Relaxed structures: P63mc ZnS(10-10) [4H polytype] on Pmn21 Ag3PS4(010)

2 cells of ZnS(10-10) on 2 of Ag3PS4(010), with [1-210] along [100]; the film is strained by +4.5% and −0.5% in the plane and −1.2% along its normal. The learned potential PET-MAD placed the film on the substrate, for up to three pairs of terminations. DFT then relaxed up to 6 Å on each side of the interface, with the rest of the substrate held and the rest of the film rigid, and the same atoms of each slab alone.

The interface (48 Ag, 16 P, 112 S and 48 Zn atoms), relaxed in r2SCAN+rVV10:
224
Lattice="0 7.5571 0 -12.9774 0 0 0 0 60.48" pbc="T T F"
S -6.92 2.116 7.191
S -0.432 2.116 7.191
S -6.921 5.45 7.198
S -0.432 5.45 7.198
Ag -9.123 1.743 8.17
Ag -2.635 1.743 8.17
P -12.803 3.782 8.234
S -10.75 3.775 8.234
P -6.315 3.782 8.234
S -4.261 3.775 8.234
Ag -9.127 5.804 8.181
Ag -2.638 5.804 8.181
Ag -6.659 0.006 8.653
Ag -0.17 0.006 8.653
S -10.489 0 9.243
S -4 0 9.243
S -7.201 3.778 10.128
S -0.712 3.778 10.128
Ag -9.858 3.776 10.629
Ag -3.369 3.776 10.629
P -9.559 0 11.089
P -3.07 0 11.089
S -7.51 7.554 11.067
S -1.022 7.554 11.067
Ag -12.65 2.185 11.74
Ag -6.161 2.185 11.74
Ag -12.65 5.371 11.741
Ag -6.161 5.371 11.741
S -10.201 1.675 12.098
S -3.712 1.675 12.098
S -10.201 5.882 12.098
S -3.712 5.882 12.098
S -6.957 2.103 14.226
S -0.468 2.103 14.226
S -6.957 5.454 14.226
S -0.468 5.454 14.226
Ag -9.396 1.687 14.544
Ag -2.907 1.687 14.544
Ag -9.396 5.87 14.544
Ag -2.907 5.87 14.544
P -12.811 3.778 15.251
S -10.771 3.778 15.268
P -6.322 3.778 15.251
S -4.282 3.778 15.268
Ag -6.51 0 15.587
Ag -0.021 0 15.587
S -10.432 0 16.066
S -3.943 0 16.066
S -7.188 3.778 17.113
S -0.699 3.778 17.113
Ag -9.754 3.778 17.592
Ag -3.265 3.778 17.592
P -9.566 0 17.928
S -7.527 0 17.911
P -3.078 0 17.928
S -1.038 0 17.911
Ag -12.64 2.092 18.635
Ag -6.152 2.092 18.635
Ag -12.64 5.465 18.635
Ag -6.152 5.465 18.635
S -10.201 1.675 18.953
S -3.712 1.675 18.953
S -10.201 5.882 18.953
S -3.712 5.882 18.953
S -6.957 2.103 21.081
S -0.468 2.103 21.081
S -6.957 5.454 21.081
S -0.468 5.454 21.081
Ag -9.396 1.687 21.399
Ag -2.907 1.687 21.399
Ag -9.396 5.87 21.399
Ag -2.907 5.87 21.399
P -12.811 3.778 22.106
S -10.771 3.778 22.123
P -6.322 3.778 22.106
S -4.282 3.778 22.123
Ag -6.51 0 22.441
Ag -0.021 0 22.441
S -10.432 0 22.921
S -3.943 0 22.921
S -7.188 3.778 23.967
S -0.699 3.778 23.967
Ag -9.754 3.778 24.447
Ag -3.265 3.778 24.447
P -9.566 0 24.783
S -7.527 0 24.765
P -3.078 0 24.783
S -1.038 0 24.765
Ag -12.64 2.092 25.489
Ag -6.152 2.092 25.489
Ag -12.64 5.465 25.489
Ag -6.152 5.465 25.489
S -10.201 1.675 25.807
S -3.712 1.675 25.807
S -10.201 5.882 25.807
S -3.712 5.882 25.807
S -6.957 2.103 27.936
S -0.468 2.103 27.936
S -6.957 5.454 27.936
S -0.468 5.454 27.936
Ag -9.406 1.623 28.281
Ag -2.911 1.612 28.275
Ag -9.408 5.926 28.282
Ag -2.909 5.949 28.273
S -4.273 3.78 28.93
P -12.786 3.778 28.971
S -10.745 3.776 28.968
P -6.327 3.778 28.953
Ag -12.947 0 29.242
Ag -6.738 0 29.355
S -10.419 7.554 29.861
S -4.01 7.556 29.85
S -7.279 3.776 30.777
S -0.608 3.779 30.873
Ag -3.133 3.77 31.184
Ag -10.033 3.78 31.42
P -2.993 0 31.641
S -1 0.006 31.576
S -7.487 7.543 31.776
P -9.586 7.555 31.774
Ag -5.99 1.989 31.878
Ag -5.974 5.542 31.886
Ag -12.527 2.135 32.49
Ag -12.539 5.434 32.487
S -3.69 1.716 32.657
S -3.678 5.834 32.654
S -10.076 1.691 32.797
S -10.086 5.866 32.797
S -0.546 1.909 34.815
S -0.546 5.652 34.817
Zn -2.793 1.846 34.908
Zn -2.793 5.712 34.911
S -10.341 3.781 35.732
Zn -12.622 0.002 35.827
S -10.335 0.003 35.818
S -3.79 3.779 35.794
S -3.787 0.001 35.924
Zn -12.64 3.78 35.888
Zn -5.995 3.778 36.342
Zn -6.017 7.556 36.351
Zn -9.774 1.908 36.871
S -7.123 1.896 36.89
Zn -9.775 5.654 36.871
S -7.123 5.659 36.89
S -0.593 0.001 38.044
Zn -2.911 0.002 38.128
Zn -2.927 3.78 38.06
S -0.601 3.779 38.068
Zn -12.726 1.883 39.128
S -10.359 1.9 39.143
Zn -6.273 1.886 39.128
S -3.885 1.902 39.099
Zn -12.726 5.676 39.128
S -10.36 5.668 39.143
Zn -6.273 5.663 39.128
S -3.885 5.658 39.099
Zn -9.516 0.007 40.197
Zn -9.516 3.785 40.197
S -7.129 3.774 40.191
S -7.129 7.553 40.191
Zn -3.028 1.897 41.285
S -0.642 1.884 41.289
Zn -3.028 5.676 41.285
S -0.642 5.663 41.289
S -10.377 0.006 42.369
S -3.888 0.008 42.362
Zn -12.759 3.771 42.364
S -10.377 3.785 42.369
Zn -6.269 3.771 42.363
S -3.888 3.786 42.362
Zn -12.759 7.549 42.364
Zn -6.269 7.55 42.363
Zn -9.516 1.896 43.445
S -7.129 1.885 43.439
Zn -9.516 5.675 43.445
S -7.129 5.664 43.439
Zn -3.028 0.008 44.533
Zn -3.028 3.786 44.533
S -0.642 3.773 44.537
S -0.642 7.552 44.537
Zn -12.759 1.881 45.613
S -10.377 1.895 45.617
Zn -6.269 1.882 45.611
S -3.888 1.897 45.61
Zn -12.759 5.66 45.613
S -10.377 5.674 45.617
Zn -6.269 5.66 45.611
S -3.888 5.676 45.61
Zn -9.516 0.007 46.693
Zn -9.516 3.785 46.693
S -7.129 3.774 46.688
S -7.129 7.553 46.688
Zn -3.028 1.897 47.782
S -0.642 1.884 47.785
Zn -3.028 5.676 47.782
S -0.642 5.663 47.785
S -3.875 0.006 48.843
Zn -12.755 3.774 48.83
S -3.875 3.785 48.843
Zn -12.755 7.553 48.83
S -10.367 0.001 48.874
Zn -6.25 0 48.857
S -10.367 3.779 48.874
Zn -6.25 3.778 48.857
Zn -9.386 1.891 49.843
Zn -9.386 5.669 49.843
S -7.065 1.889 49.962
S -7.065 5.668 49.962
Zn -3.326 0.001 51.122
S -0.63 0.001 51.051
Zn -3.326 3.779 51.122
S -0.63 3.779 51.051
Zn -12.496 1.889 51.558
Zn -12.496 5.668 51.558
S -10.284 1.891 52.113
S -10.284 5.67 52.113
S -3.822 1.889 52.238
S -3.822 5.668 52.238
Zn -6.13 1.886 52.258
Zn -6.13 5.664 52.258
Zn -9.063 0.003 52.633
Zn -9.063 3.781 52.633
S -7.001 3.775 53.29
S -7.001 7.554 53.29

The strained slab of P63mc ZnS(10-10) [4H polytype] alone (48 S and 48 Zn atoms), relaxed in r2SCAN+rVV10:
96
Lattice="0 7.5571 0 -12.9774 0 0 0 0 32" pbc="T T F"
S -0.506 1.892 6.684
S -0.506 5.671 6.684
Zn -2.566 1.892 7.359
Zn -2.567 5.67 7.358
Zn -12.615 0.003 7.718
S -10.31 0.004 7.739
Zn -12.615 3.782 7.718
S -10.31 3.783 7.739
S -3.783 0.002 7.872
S -3.783 3.781 7.872
Zn -5.996 -0.001 8.417
Zn -5.996 3.778 8.417
Zn -9.831 1.893 8.864
S -7.108 1.889 8.924
Zn -9.831 5.672 8.864
S -7.108 5.667 8.924
S -0.579 0.001 10.023
S -0.579 3.78 10.022
Zn -2.889 0.002 10.153
Zn -2.889 3.781 10.153
Zn -12.737 1.89 11.122
S -10.364 1.894 11.149
Zn -6.279 1.885 11.146
S -3.882 1.891 11.117
Zn -12.737 5.669 11.122
S -10.364 5.673 11.149
Zn -6.279 5.663 11.146
S -3.882 5.67 11.117
Zn -9.517 0.006 12.208
Zn -9.517 3.785 12.208
S -7.131 3.774 12.202
S -7.131 7.552 12.202
Zn -3.029 1.896 13.296
S -0.644 1.883 13.3
Zn -3.029 5.675 13.296
S -0.644 5.662 13.3
S -10.378 0.005 14.38
S -3.889 0.007 14.373
Zn -12.76 3.77 14.375
S -10.378 3.784 14.38
Zn -6.27 3.77 14.374
S -3.889 3.785 14.373
Zn -12.76 7.548 14.375
Zn -6.27 7.549 14.374
Zn -9.517 1.895 15.456
S -7.131 1.884 15.45
Zn -9.517 5.674 15.456
S -7.131 5.663 15.45
Zn -3.029 0.007 16.544
Zn -3.029 3.785 16.544
S -0.644 3.773 16.548
S -0.644 7.551 16.548
Zn -12.76 1.88 17.624
S -10.378 1.894 17.628
Zn -6.27 1.881 17.622
S -3.889 1.896 17.622
Zn -12.76 5.659 17.624
S -10.378 5.673 17.628
Zn -6.27 5.659 17.622
S -3.889 5.675 17.622
Zn -9.517 0.006 18.704
Zn -9.517 3.785 18.704
S -7.131 3.774 18.699
S -7.131 7.552 18.699
Zn -3.029 1.896 19.793
S -0.644 1.883 19.796
Zn -3.029 5.675 19.793
S -0.644 5.662 19.796
Zn -12.756 3.773 20.841
Zn -12.756 7.552 20.841
S -10.368 0 20.885
S -3.876 0.005 20.854
S -10.368 3.779 20.885
Zn -6.252 3.777 20.869
S -3.876 3.784 20.854
Zn -6.252 7.556 20.869
Zn -9.387 1.89 21.854
Zn -9.387 5.669 21.854
S -7.067 1.888 21.974
S -7.067 5.667 21.974
Zn -3.327 0 23.134
S -0.632 0 23.062
Zn -3.327 3.778 23.134
S -0.632 3.778 23.062
Zn -12.498 1.889 23.569
Zn -12.498 5.667 23.569
S -10.286 1.89 24.124
S -10.286 5.669 24.124
S -3.824 1.888 24.249
S -3.824 5.667 24.249
Zn -6.131 1.885 24.269
Zn -6.131 5.663 24.269
Zn -9.065 0.002 24.644
Zn -9.065 3.78 24.644
S -7.002 3.774 25.301
S -7.002 7.553 25.301
